Relaxed crystal structures

Ba7CaGe8O24 (P1), relaxed in HSE06:
{"group": "P1", "cell": {"a": 7.342, "b": 13.59, "c": 7.344, "alpha": 102.89, "beta": 77.21, "gamma": 78.91}, "sites": [["Ca", "1a", 0.8372, 0.3554, 0.9708], ["Ba", "1a", 0.2973, 0.8568, 0.8761], ["Ba", "1a", 0.8822, 0.6329, 0.8249], ["Ba", "1a", 0.982, 0.1418, 0.3329], ["Ba", "1a", 0.309, 0.3598, 0.4804], ["Ba", "1a", 0.7993, 0.8692, 0.3952], ["Ba", "1a", 0.3747, 0.6375, 0.2933], ["Ba", "1a", 0.4839, 0.1507, 0.8609], ["Ge", "1a", 0.3966, 0.5726, 0.7872], ["Ge", "1a", 0.0347, 0.0792, 0.7885], ["Ge", "1a", 0.7797, 0.4192, 0.5178], ["Ge", "1a", 0.7923, 0.926, 0.901], ["Ge", "1a", 0.9093, 0.5693, 0.2962], ["Ge", "1a", 0.5314, 0.0791, 0.2914], ["Ge", "1a", 0.2822, 0.4156, 0.0222], ["Ge", "1a", 0.294, 0.9253, 0.3967], ["O", "1a", 0.4964, 0.9501, 0.2411], ["O", "1a", 0.5429, 0.4414, 0.6772], ["O", "1a", 0.2174, 0.0534, 0.5629], ["O", "1a", 0.7528, 0.5518, 0.5051], ["O", "1a", 0.793, 0.549, 0.1158], ["O", "1a", 0.636, 0.1009, 0.4794], ["O", "1a", 0.9379, 0.3976, 0.6552], ["O", "1a", 0.6162, 0.9172, 0.7823], ["O", "1a", 0.4867, 0.6668, 0.9093], ["O", "1a", 0.8574, 0.185, 0.8012], ["O", "1a", 0.8045, 0.3278, 0.305], ["O", "1a", 0.9, 0.8235, 0.9742], ["O", "1a", 0.9789, 0.9541, 0.7291], ["O", "1a", 0.1098, 0.4603, 0.2596], ["O", "1a", 0.7292, 0.0515, 0.0768], ["O", "1a", 0.2345, 0.5412, 0.9753], ["O", "1a", 0.2635, 0.6006, 0.631], ["O", "1a", 0.1579, 0.0778, 0.9622], ["O", "1a", 0.4962, 0.3809, 0.0787], ["O", "1a", 0.1279, 0.9137, 0.266], ["O", "1a", 0.9729, 0.6832, 0.372], ["O", "1a", 0.3512, 0.1747, 0.2729], ["O", "1a", 0.2163, 0.3233, 0.8672], ["O", "1a", 0.3945, 0.8222, 0.4733]]}

Ba7BeGe8O24 (P1), relaxed in HSE06:
{"group": "P1", "cell": {"a": 7.472, "b": 13.706, "c": 7.469, "alpha": 105.58, "beta": 77.79, "gamma": 77.5}, "sites": [["Be", "1a", 0.7045, 0.2973, 1.0621], ["Ba", "1a", 0.2941, 0.864, 0.8919], ["Ba", "1a", 0.8805, 0.6505, 0.7801], ["Ba", "1a", 0.978, 0.1546, 0.3579], ["Ba", "1a", 0.3192, 0.3598, 0.4702], ["Ba", "1a", 0.8142, 0.8561, 0.3681], ["Ba", "1a", 0.4045, 0.6413, 0.3191], ["Ba", "1a", 0.4618, 0.1386, 0.8466], ["Ge", "1a", 0.4218, 0.5716, 0.774], ["Ge", "1a", 0.0066, 0.0916, 0.8181], ["Ge", "1a", 0.7874, 0.4155, 0.44], ["Ge", "1a", 0.7937, 0.9283, 0.8894], ["Ge", "1a", 0.9306, 0.5814, 0.2673], ["Ge", "1a", 0.5269, 0.0751, 0.2994], ["Ge", "1a", 0.3191, 0.4124, -0.0072], ["Ge", "1a", 0.2735, 0.936, 0.4191], ["O", "1a", 0.4824, 0.9487, 0.2644], ["O", "1a", 0.5826, 0.4436, 0.6377], ["O", "1a", 0.1828, 0.0699, 0.5936], ["O", "1a", 0.7489, 0.5438, 0.4166], ["O", "1a", 0.8106, 0.633, 0.1262], ["O", "1a", 0.6403, 0.092, 0.479], ["O", "1a", 0.9777, 0.367, 0.5127], ["O", "1a", 0.6248, 0.9054, 0.7715], ["O", "1a", 0.5055, 0.676, 0.8621], ["O", "1a", 0.8123, 0.202, 0.8724], ["O", "1a", 0.7656, 0.3152, 0.2505], ["O", "1a", 0.9217, 0.831, 0.9563], ["O", "1a", 0.9504, 0.9709, 0.7294], ["O", "1a", 0.1051, 0.4552, 0.1863], ["O", "1a", 0.7074, 0.0518, 0.0806], ["O", "1a", 0.3211, 0.541, 0.9854], ["O", "1a", 0.2647, 0.5887, 0.6378], ["O", "1a", 0.1371, 0.0845, 0.9801], ["O", "1a", 0.497, 0.3654, 0.0949], ["O", "1a", 0.1182, 0.9229, 0.2797], ["O", "1a", 1.0045, 0.6759, 0.4144], ["O", "1a", 0.3406, 0.1688, 0.2875], ["O", "1a", 0.314, 0.3184, 0.7948], ["O", "1a", 0.3621, 0.8353, 0.5014]]}

Ba8PbGe7O24 (P1), relaxed in HSE06:
{"group": "P1", "cell": {"a": 7.434, "b": 13.819, "c": 7.406, "alpha": 101.32, "beta": 76.66, "gamma": 77.79}, "sites": [["Ba", "1a", 0.84, 0.3606, 0.978], ["Ba", "1a", 0.311, 0.8739, 0.8933], ["Ba", "1a", 0.8974, 0.6372, 0.8091], ["Ba", "1a", 0.984, 0.1364, 0.338], ["Ba", "1a", 0.3485, 0.3568, 0.4742], ["Ba", "1a", 0.7975, 0.8626, 0.3884], ["Ba", "1a", 0.3693, 0.6467, 0.2824], ["Ba", "1a", 0.4836, 0.1476, 0.85], ["Pb", "1a", 0.4258, 0.5819, 0.7619], ["Ge", "1a", 0.0342, 0.0768, 0.7844], ["Ge", "1a", 0.8014, 0.4123, 0.522], ["Ge", "1a", 0.8036, 0.9248, 0.9008], ["Ge", "1a", 0.8876, 0.5758, 0.3025], ["Ge", "1a", 0.533, 0.0754, 0.2853], ["Ge", "1a", 0.2754, 0.4274, 0.0319], ["Ge", "1a", 0.2979, 0.9238, 0.4028], ["O", "1a", 0.4895, 0.9508, 0.237], ["O", "1a", 0.5862, 0.429, 0.7085], ["O", "1a", 0.2191, 0.0502, 0.5617], ["O", "1a", 0.7329, 0.5441, 0.5011], ["O", "1a", 0.762, 0.5847, 0.1349], ["O", "1a", 0.6377, 0.0904, 0.47], ["O", "1a", 0.9807, 0.4038, 0.6333], ["O", "1a", 0.633, 0.9203, 0.7784], ["O", "1a", 0.4997, 0.6936, 0.918], ["O", "1a", 0.8522, 0.1751, 0.7792], ["O", "1a", 0.7986, 0.3182, 0.3336], ["O", "1a", 0.9059, 0.8219, 0.9762], ["O", "1a", 0.9984, 0.9507, 0.7398], ["O", "1a", 0.0588, 0.4531, 0.2278], ["O", "1a", 0.7326, 0.047, 0.0733], ["O", "1a", 0.2245, 0.5522, 0.9893], ["O", "1a", 0.2655, 0.5766, 0.5808], ["O", "1a", 0.1495, 0.0878, 0.9618], ["O", "1a", 0.4605, 0.4107, 0.1368], ["O", "1a", 0.1324, 0.9077, 0.2779], ["O", "1a", 0.958, 0.6784, 0.4064], ["O", "1a", 0.3574, 0.1732, 0.2675], ["O", "1a", 0.2648, 0.3274, 0.8581], ["O", "1a", 0.4063, 0.825, 0.4843]]}

Ba8Ge7O21(SO3) (P1), relaxed in HSE06:
{"group": "P1", "cell": {"a": 7.361, "b": 13.809, "c": 7.31, "alpha": 102.64, "beta": 77.73, "gamma": 80.57}, "sites": [["Ba", "1a", 0.84, 0.3606, 0.978], ["Ba", "1a", 0.286, 0.868, 0.9002], ["Ba", "1a", 0.8939, 0.6406, 0.8234], ["Ba", "1a", 0.9895, 0.1433, 0.3498], ["Ba", "1a", 0.3931, 0.3516, 0.5033], ["Ba", "1a", 0.797, 0.8513, 0.3878], ["Ba", "1a", 0.3961, 0.6478, 0.3322], ["Ba", "1a", 0.4887, 0.14, 0.8497], ["S", "1a", 0.4009, 0.5951, 0.8024], ["Ge", "1a", 0.035, 0.0755, 0.7951], ["Ge", "1a", 0.8179, 0.4166, 0.5409], ["Ge", "1a", 0.7883, 0.9264, 0.907], ["Ge", "1a", 0.9049, 0.5861, 0.3249], ["Ge", "1a", 0.5373, 0.0779, 0.2908], ["Ge", "1a", 0.2949, 0.4329, 0.0313], ["Ge", "1a", 0.2893, 0.9291, 0.4103], ["O", "1a", 0.4797, 0.9554, 0.2411], ["O", "1a", 0.6421, 0.4035, 0.7295], ["O", "1a", 0.2202, 0.0539, 0.575], ["O", "1a", 0.7494, 0.5426, 0.4968], ["O", "1a", 0.7684, 0.6406, 0.1929], ["O", "1a", 0.6485, 0.093, 0.4762], ["O", "1a", 1.0198, 0.4252, 0.6282], ["O", "1a", 0.6187, 0.9128, 0.7798], ["O", "1a", 0.4854, 0.6631, 0.9365], ["O", "1a", 0.8631, 0.1746, 0.792], ["O", "1a", 0.8203, 0.3233, 0.3355], ["O", "1a", 0.8839, 0.8303, 0.9951], ["O", "1a", 0.9847, 0.951, 0.7418], ["O", "1a", 0.0553, 0.4687, 0.1782], ["O", "1a", 0.7246, 0.0515, 0.0714], ["O", "1a", 0.2569, 0.5542, 0.9499], ["O", "1a", 0.2612, 0.6665, 0.7406], ["O", "1a", 0.1547, 0.0815, 0.9746], ["O", "1a", 0.4497, 0.4401, 0.1769], ["O", "1a", 0.1204, 0.9105, 0.2839], ["O", "1a", 1.0118, 0.6724, 0.447], ["O", "1a", 0.3692, 0.1785, 0.2832], ["O", "1a", 0.2963, 0.3246, 0.8645], ["O", "1a", 0.3955, 0.834, 0.4951]]}

Ba8HfGe7O24 (P1), no spin, relaxed in HSE06:
{"group": "P1", "cell": {"a": 7.394, "b": 13.924, "c": 7.372, "alpha": 101.23, "beta": 75.75, "gamma": 78.5}, "sites": [["Ba", "1a", 0.84, 0.3606, 0.978], ["Ba", "1a", 0.3086, 0.8639, 0.8843], ["Ba", "1a", 0.904, 0.6433, 0.8104], ["Ba", "1a", 0.9855, 0.1333, 0.3337], ["Ba", "1a", 0.3596, 0.3476, 0.4795], ["Ba", "1a", 0.7916, 0.8632, 0.3919], ["Ba", "1a", 0.3601, 0.6548, 0.2877], ["Ba", "1a", 0.4823, 0.1477, 0.8563], ["Hf", "1a", 0.4468, 0.5741, 0.7588], ["Ge", "1a", 0.0342, 0.0764, 0.7844], ["Ge", "1a", 0.8101, 0.408, 0.5206], ["Ge", "1a", 0.7986, 0.9267, 0.903], ["Ge", "1a", 0.8763, 0.5778, 0.3105], ["Ge", "1a", 0.5314, 0.0761, 0.2873], ["Ge", "1a", 0.2767, 0.4267, 0.0381], ["Ge", "1a", 0.2968, 0.9246, 0.4008], ["O", "1a", 0.4914, 0.9523, 0.2344], ["O", "1a", 0.5923, 0.4234, 0.7065], ["O", "1a", 0.2174, 0.0508, 0.5557], ["O", "1a", 0.7239, 0.5413, 0.5107], ["O", "1a", 0.7549, 0.5876, 0.1413], ["O", "1a", 0.6334, 0.0941, 0.4734], ["O", "1a", 0.9896, 0.4052, 0.6304], ["O", "1a", 0.6284, 0.9211, 0.7812], ["O", "1a", 0.5008, 0.6887, 0.9061], ["O", "1a", 0.8545, 0.1754, 0.7826], ["O", "1a", 0.8099, 0.3155, 0.3292], ["O", "1a", 0.9012, 0.8266, 0.9813], ["O", "1a", 0.9955, 0.9517, 0.736], ["O", "1a", 0.0508, 0.4583, 0.2307], ["O", "1a", 0.7332, 0.049, 0.0726], ["O", "1a", 0.253, 0.5461, 0.9779], ["O", "1a", 0.2744, 0.6084, 0.6145], ["O", "1a", 0.1525, 0.0852, 0.9589], ["O", "1a", 0.4564, 0.4063, 0.1484], ["O", "1a", 0.1335, 0.9037, 0.2762], ["O", "1a", 0.9485, 0.6791, 0.4145], ["O", "1a", 0.3568, 0.1731, 0.2698], ["O", "1a", 0.2619, 0.3275, 0.866], ["O", "1a", 0.4086, 0.8285, 0.4826]]}

Ba8SnGe7O24 (P1), relaxed in HSE06:
{"group": "P1", "cell": {"a": 7.41, "b": 13.819, "c": 7.392, "alpha": 101.32, "beta": 76.24, "gamma": 78.01}, "sites": [["Ba", "1a", 0.84, 0.3606, 0.978], ["Ba", "1a", 0.3087, 0.8681, 0.8884], ["Ba", "1a", 0.896, 0.6395, 0.8061], ["Ba", "1a", 0.9836, 0.1358, 0.337], ["Ba", "1a", 0.3487, 0.3572, 0.4752], ["Ba", "1a", 0.7946, 0.8629, 0.388], ["Ba", "1a", 0.367, 0.6474, 0.2878], ["Ba", "1a", 0.4816, 0.1467, 0.8504], ["Sn", "1a", 0.4282, 0.5756, 0.7659], ["Ge", "1a", 0.0327, 0.0769, 0.7839], ["Ge", "1a", 0.8005, 0.413, 0.5219], ["Ge", "1a", 0.8001, 0.9255, 0.9004], ["Ge", "1a", 0.8818, 0.5774, 0.3056], ["Ge", "1a", 0.5308, 0.0763, 0.2854], ["Ge", "1a", 0.2748, 0.4273, 0.0333], ["Ge", "1a", 0.2965, 0.9241, 0.4008], ["O", "1a", 0.4891, 0.9515, 0.2343], ["O", "1a", 0.5837, 0.4312, 0.7119], ["O", "1a", 0.2187, 0.0506, 0.5597], ["O", "1a", 0.7249, 0.5446, 0.5036], ["O", "1a", 0.76, 0.587, 0.1359], ["O", "1a", 0.6364, 0.0908, 0.4694], ["O", "1a", 0.9794, 0.4055, 0.6331], ["O", "1a", 0.6297, 0.9197, 0.7782], ["O", "1a", 0.4956, 0.6878, 0.9059], ["O", "1a", 0.8516, 0.1757, 0.7789], ["O", "1a", 0.7957, 0.3185, 0.3354], ["O", "1a", 0.9034, 0.8236, 0.9771], ["O", "1a", 0.996, 0.951, 0.7368], ["O", "1a", 0.0548, 0.4553, 0.229], ["O", "1a", 0.7301, 0.0486, 0.0706], ["O", "1a", 0.234, 0.551, 0.9853], ["O", "1a", 0.2724, 0.5824, 0.5938], ["O", "1a", 0.1479, 0.0877, 0.9611], ["O", "1a", 0.4588, 0.4097, 0.1393], ["O", "1a", 0.1307, 0.9076, 0.2767], ["O", "1a", 0.9548, 0.6787, 0.4109], ["O", "1a", 0.3548, 0.1745, 0.2695], ["O", "1a", 0.2623, 0.3278, 0.8597], ["O", "1a", 0.406, 0.8257, 0.4817]]}

Ba7SrGe8O24 (P1), relaxed in HSE06:
{"group": "P1", "cell": {"a": 7.354, "b": 13.669, "c": 7.347, "alpha": 102.4, "beta": 77.29, "gamma": 78.28}, "sites": [["Sr", "1a", 0.8403, 0.3598, 0.9779], ["Ba", "1a", 0.2973, 0.8589, 0.8803], ["Ba", "1a", 0.88, 0.6365, 0.8067], ["Ba", "1a", 0.9796, 0.1406, 0.3389], ["Ba", "1a", 0.3257, 0.3612, 0.4742], ["Ba", "1a", 0.7998, 0.8638, 0.3888], ["Ba", "1a", 0.3811, 0.6376, 0.2938], ["Ba", "1a", 0.48, 0.1437, 0.8501], ["Ge", "1a", 0.3934, 0.5736, 0.79], ["Ge", "1a", 0.0299, 0.0779, 0.7867], ["Ge", "1a", 0.7785, 0.4207, 0.5241], ["Ge", "1a", 0.7931, 0.9246, 0.899], ["Ge", "1a", 0.9003, 0.5719, 0.2944], ["Ge", "1a", 0.5294, 0.0769, 0.2875], ["Ge", "1a", 0.2822, 0.4197, 0.0231], ["Ge", "1a", 0.2937, 0.9242, 0.3977], ["O", "1a", 0.4909, 0.9495, 0.2366], ["O", "1a", 0.5507, 0.4445, 0.7014], ["O", "1a", 0.2177, 0.0514, 0.5644], ["O", "1a", 0.7373, 0.5499, 0.4943], ["O", "1a", 0.7793, 0.5694, 0.1178], ["O", "1a", 0.6389, 0.0923, 0.4722], ["O", "1a", 0.9504, 0.4051, 0.6489], ["O", "1a", 0.6197, 0.914, 0.7775], ["O", "1a", 0.4778, 0.6713, 0.9038], ["O", "1a", 0.8522, 0.1819, 0.7902], ["O", "1a", 0.7836, 0.3244, 0.3282], ["O", "1a", 0.9018, 0.8231, 0.9747], ["O", "1a", 0.9813, 0.9524, 0.7301], ["O", "1a", 0.0795, 0.4506, 0.2353], ["O", "1a", 0.7238, 0.0502, 0.0706], ["O", "1a", 0.2289, 0.5462, 0.9821], ["O", "1a", 0.2664, 0.591, 0.6233], ["O", "1a", 0.1486, 0.0822, 0.9646], ["O", "1a", 0.4785, 0.4009, 0.1153], ["O", "1a", 0.1254, 0.9125, 0.2702], ["O", "1a", 0.9732, 0.678, 0.3918], ["O", "1a", 0.3496, 0.175, 0.2739], ["O", "1a", 0.2496, 0.3224, 0.8524], ["O", "1a", 0.3983, 0.8225, 0.4755]]}

Ba8Ge7SiO24 (P1), relaxed in HSE06:
{"group": "P1", "cell": {"a": 7.364, "b": 13.698, "c": 7.369, "alpha": 102.25, "beta": 77.55, "gamma": 77.85}, "sites": [["Ba", "1a", 0.84, 0.3606, 0.978], ["Ba", "1a", 0.2949, 0.8547, 0.8786], ["Ba", "1a", 0.8787, 0.641, 0.7969], ["Ba", "1a", 0.9733, 0.1414, 0.3412], ["Ba", "1a", 0.3336, 0.3637, 0.4778], ["Ba", "1a", 0.7976, 0.8611, 0.3813], ["Ba", "1a", 0.3849, 0.6382, 0.3016], ["Ba", "1a", 0.4734, 0.1384, 0.8366], ["Si", "1a", 0.3866, 0.5762, 0.7994], ["Ge", "1a", 0.0229, 0.0768, 0.7814], ["Ge", "1a", 0.771, 0.4292, 0.5303], ["Ge", "1a", 0.7889, 0.9246, 0.8961], ["Ge", "1a", 0.8992, 0.5773, 0.2894], ["Ge", "1a", 0.5231, 0.0772, 0.2814], ["Ge", "1a", 0.2836, 0.4247, 0.0218], ["Ge", "1a", 0.2909, 0.9246, 0.3951], ["O", "1a", 0.4826, 0.9507, 0.2307], ["O", "1a", 0.5498, 0.4604, 0.7181], ["O", "1a", 0.2158, 0.0505, 0.5648], ["O", "1a", 0.7309, 0.5529, 0.4792], ["O", "1a", 0.7747, 0.5904, 0.1196], ["O", "1a", 0.6379, 0.0878, 0.4622], ["O", "1a", 0.9535, 0.4161, 0.6429], ["O", "1a", 0.6197, 0.9096, 0.7712], ["O", "1a", 0.4656, 0.6687, 0.8963], ["O", "1a", 0.8437, 0.1771, 0.7715], ["O", "1a", 0.7637, 0.3274, 0.3525], ["O", "1a", 0.8987, 0.8255, 0.9775], ["O", "1a", 0.9803, 0.9507, 0.7306], ["O", "1a", 0.0663, 0.4506, 0.2129], ["O", "1a", 0.7113, 0.0518, 0.0617], ["O", "1a", 0.2353, 0.55, 0.9765], ["O", "1a", 0.2736, 0.5928, 0.64], ["O", "1a", 0.1328, 0.091, 0.9654], ["O", "1a", 0.4646, 0.4137, 0.1362], ["O", "1a", 0.1201, 0.9134, 0.2709], ["O", "1a", 0.9822, 0.6761, 0.3982], ["O", "1a", 0.3422, 0.1782, 0.2773], ["O", "1a", 0.2758, 0.3243, 0.8419], ["O", "1a", 0.3986, 0.8241, 0.4745]]}

Ba7MgGe8O24 (P1), relaxed in HSE06:
{"group": "P1", "cell": {"a": 7.433, "b": 13.386, "c": 7.426, "alpha": 105.26, "beta": 78.88, "gamma": 79.61}, "sites": [["Mg", "1a", 0.7617, 0.3548, 1.0487], ["Ba", "1a", 0.2896, 0.8563, 0.88], ["Ba", "1a", 0.8879, 0.6215, 0.8502], ["Ba", "1a", 0.983, 0.1476, 0.3332], ["Ba", "1a", 0.3156, 0.3596, 0.4865], ["Ba", "1a", 0.7984, 0.8749, 0.3954], ["Ba", "1a", 0.3531, 0.6381, 0.2994], ["Ba", "1a", 0.4866, 0.1431, 0.8601], ["Ge", "1a", 0.4035, 0.576, 0.7935], ["Ge", "1a", 0.0205, 0.0928, 0.8067], ["Ge", "1a", 0.7833, 0.4233, 0.5118], ["Ge", "1a", 0.7883, 0.9261, 0.8943], ["Ge", "1a", 0.9069, 0.5565, 0.2737], ["Ge", "1a", 0.5315, 0.079, 0.2984], ["Ge", "1a", 0.2907, 0.4115, 0.0128], ["Ge", "1a", 0.2726, 0.9347, 0.412], ["O", "1a", 0.4838, 0.9499, 0.2669], ["O", "1a", 0.5601, 0.4472, 0.6771], ["O", "1a", 0.1904, 0.0678, 0.5806], ["O", "1a", 0.7678, 0.5572, 0.4988], ["O", "1a", 0.7917, 0.5108, 0.098], ["O", "1a", 0.6397, 0.1042, 0.4852], ["O", "1a", 0.9615, 0.3949, 0.6178], ["O", "1a", 0.6086, 0.914, 0.7802], ["O", "1a", 0.4914, 0.6711, 0.9303], ["O", "1a", 0.8431, 0.2061, 0.8593], ["O", "1a", 0.7832, 0.3307, 0.3006], ["O", "1a", 0.9054, 0.8219, 0.954], ["O", "1a", 0.945, 0.9703, 0.7306], ["O", "1a", 0.1154, 0.4559, 0.2406], ["O", "1a", 0.7232, 0.0485, 0.0893], ["O", "1a", 0.2438, 0.5359, 0.96], ["O", "1a", 0.2705, 0.6089, 0.6415], ["O", "1a", 0.1538, 0.0776, 0.9675], ["O", "1a", 0.486, 0.3907, 0.1042], ["O", "1a", 0.1148, 0.9239, 0.2696], ["O", "1a", 0.9575, 0.6786, 0.2997], ["O", "1a", 0.3535, 0.1715, 0.2732], ["O", "1a", 0.2725, 0.3095, 0.831], ["O", "1a", 0.3494, 0.8295, 0.4923]]}

Ba8Ge7O20(CO4) (P1), relaxed in HSE06:
{"group": "P1", "cell": {"a": 7.309, "b": 13.62, "c": 7.338, "alpha": 102.29, "beta": 77.3, "gamma": 77.75}, "sites": [["Ba", "1a", 0.84, 0.3606, 0.978], ["Ba", "1a", 0.2784, 0.8454, 0.8572], ["Ba", "1a", 0.8824, 0.6561, 0.8013], ["Ba", "1a", 0.9361, 0.1586, 0.3359], ["Ba", "1a", 0.3045, 0.381, 0.4639], ["Ba", "1a", 0.7714, 0.8661, 0.3655], ["Ba", "1a", 0.3889, 0.6517, 0.2956], ["Ba", "1a", 0.4419, 0.1553, 0.8214], ["C", "1a", 0.3651, 0.5986, 0.8082], ["Ge", "1a", -0.012, 0.1001, 0.7706], ["Ge", "1a", 0.7255, 0.4561, 0.5436], ["Ge", "1a", 0.7641, 0.9422, 0.8885], ["Ge", "1a", 0.8931, 0.6016, 0.2984], ["Ge", "1a", 0.4905, 0.0929, 0.2727], ["Ge", "1a", 0.2763, 0.449, -0.0072], ["Ge", "1a", 0.2612, 0.9408, 0.3891], ["O", "1a", 0.4527, 0.9655, 0.2181], ["O", "1a", 0.4886, 0.4904, 0.7152], ["O", "1a", 0.1913, 0.0684, 0.5582], ["O", "1a", 0.7077, 0.5721, 0.465], ["O", "1a", 0.7628, 0.6561, 0.159], ["O", "1a", 0.6096, 0.1006, 0.4503], ["O", "1a", 0.91, 0.4419, 0.6564], ["O", "1a", 0.5993, 0.9215, 0.7598], ["O", "1a", 0.4576, 0.659, 0.898], ["O", "1a", 0.8043, 0.1931, 0.7416], ["O", "1a", 0.7235, 0.3505, 0.3665], ["O", "1a", 0.8782, 0.8452, 0.9732], ["O", "1a", 0.965, 0.9703, 0.7354], ["O", "1a", 0.0509, 0.4732, 0.1845], ["O", "1a", 0.6764, 0.0718, 0.0504], ["O", "1a", 0.2151, 0.5769, 0.954], ["O", "1a", 0.278, 0.6354, 0.6848], ["O", "1a", 0.0688, 0.149, 0.9648], ["O", "1a", 0.4523, 0.4352, 0.1157], ["O", "1a", 0.0912, 0.9272, 0.2639], ["O", "1a", 0.9943, 0.6854, 0.4278], ["O", "1a", 0.3077, 0.1967, 0.2756], ["O", "1a", 0.2607, 0.3455, 0.821], ["O", "1a", 0.3722, 0.8419, 0.4719]]}
